Relaxed surfaces of CoRhMnSb (F-43m)

Miller indices refer to the conventional cell with roughly a = 6.1 Å. A slab's termination, or an adsorbate's site, needn't be the most stable one. Unless it was free, the lattice is the bulk crystal's, which may come from another functional.

A (110) slab (5 Co, 5 Mn, 5 Rh and 5 Sb atoms, net moment 29.6 μB), relaxed in r2SCAN:
20
Lattice="4.3616 0 0 0 6.1682 0 0 0 23.0631" pbc="T T F"
Sb 0 3.117 7.032
Mn 0 6.16 7.163
Rh 2.181 1.567 7.316
Co 2.181 4.575 7.329
Co 0 1.569 9.346
Sb 2.181 6.16 9.347
Mn 2.181 3.084 9.379
Rh 0 4.613 9.382
Mn 0 0.002 11.532
Rh 2.181 1.523 11.532
Sb 0 3.079 11.532
Co 2.181 4.638 11.532
Co 0 1.569 13.717
Mn 2.181 3.084 13.684
Rh 0 4.613 13.681
Sb 2.181 6.16 13.716
Rh 2.181 1.567 15.747
Co 2.181 4.575 15.735
Mn 0 6.16 15.9
Sb 0 3.117 16.031

A (331) slab (16 Co, 16 Mn, 16 Rh and 16 Sb atoms, net moment 93 μB), relaxed in r2SCAN with the first 22 atoms held:
64
Lattice="4.3616 0 0 0 19.0117 0 0 0 25.6607" pbc="T T F"
Mn 0 1.001 11.061
Mn 2.181 10.506 11.061
Co 0 9.006 11.415
Co 2.181 18.511 11.415
Sb 2.181 7.505 11.769
Sb 0 17.01 11.769
Rh 0 6.004 12.123
Rh 2.181 15.51 12.123
Mn 2.181 4.503 12.477
Mn 0 14.009 12.477
Co 0 3.002 12.83
Co 2.181 12.508 12.83
Sb 2.181 1.501 13.184
Sb 0 11.007 13.184
Rh 0 0 13.538
Rh 2.181 9.506 13.538
Mn 0 8.005 13.892
Mn 2.181 17.511 13.892
Co 2.181 6.504 14.245
Co 0 16.01 14.245
Sb 0 5.003 14.599
Sb 2.181 14.509 14.599
Co 2.181 17.273 7.433
Sb 0 15.899 7.498
Sb 2.181 6.403 7.577
Rh 0 4.952 8.081
Rh 2.181 14.506 8.067
Mn 2.181 3.468 8.236
Mn 0 12.95 8.242
Sb 2.181 0.518 8.786
Co 0 1.999 8.756
Sb 0 10.017 8.786
Co 2.181 11.488 8.764
Rh 0 18.012 9.3
Rh 2.181 8.527 9.352
Mn 0 7.055 9.578
Mn 2.181 16.515 9.722
Co 2.181 5.512 10.037
Co 0 15.003 10.027
Sb 0 3.989 10.409
Sb 2.181 13.479 10.392
Rh 2.181 2.477 10.745
Rh 0 11.983 10.751
Rh 2.181 3.494 14.932
Rh 0 13.003 14.929
Mn 2.181 11.516 15.234
Mn 0 2.021 15.273
Co 2.181 0.548 15.629
Co 0 10.048 15.615
Sb 0 17.994 15.951
Sb 2.181 8.431 16.111
Rh 0 6.992 16.283
Rh 2.181 16.471 16.415
Mn 2.181 5.501 16.777
Mn 0 14.971 16.761
Co 2.181 13.445 16.934
Co 0 3.94 16.957
Rh 2.181 10.589 17.53
Rh 0 0.994 17.591
Sb 2.181 2.578 17.553
Sb 0 12.145 17.595
Mn 0 9.093 17.955
Mn 2.181 18.559 18.039
Co 0 17.082 18.269

A (111) slab (3 Co, 3 Mn, 3 Rh and 3 Sb atoms, net moment 17.4 μB), relaxed in r2SCAN with the first 4 atoms held:
12
Lattice="4.3616 0 0 -2.1808 3.7772 0 0 0 24.1333" pbc="T T F"
Co 2.181 1.259 10.731
Sb 0 0 11.622
Rh 0 2.518 12.512
Mn 2.181 1.259 13.402
Co 0 2.518 7.507
Sb 2.181 1.259 8.028
Rh 0 0 8.996
Mn 0 2.518 9.915
Co 0 0 14.25
Sb 0 2.518 15.3
Rh 2.181 1.259 15.931
Mn 0 0 16.853

A (211) slab (9 Co, 9 Mn, 9 Rh and 9 Sb atoms, net moment 52.8 μB), relaxed in r2SCAN with the first 12 atoms held:
36
Lattice="4.3616 0 0 0 10.6836 0 0 0 24.4126" pbc="T T F"
Mn 2.181 0 10.947
Co 2.181 2.671 10.947
Sb 2.181 5.342 10.947
Rh 2.181 8.013 10.947
Sb 0 1.781 12.206
Rh 0 4.452 12.206
Mn 0 7.122 12.206
Co 0 9.793 12.206
Rh 2.181 0.89 13.465
Mn 2.181 3.561 13.465
Co 2.181 6.232 13.465
Sb 2.181 8.903 13.465
Sb 0 5.405 7.137
Mn 0 10.68 7.253
Rh 0 8.067 7.357
Co 0 2.844 7.453
Sb 2.181 1.717 8.268
Mn 2.181 7.106 8.352
Rh 2.181 4.401 8.486
Co 2.181 9.778 8.468
Rh 0 0.914 9.731
Co 0 6.226 9.68
Sb 0 8.919 9.731
Mn 0 3.582 9.759
Co 0 2.651 14.692
Sb 0 5.342 14.708
Rh 0 8.005 14.665
Mn 0 10.654 14.673
Rh 2.181 4.491 15.954
Co 2.181 9.775 15.962
Sb 2.181 1.821 16.091
Mn 2.181 7.138 16.053
Rh 0 0.797 16.978
Mn 0 3.544 17.144
Co 0 6.217 17.094
Sb 0 8.82 17.285
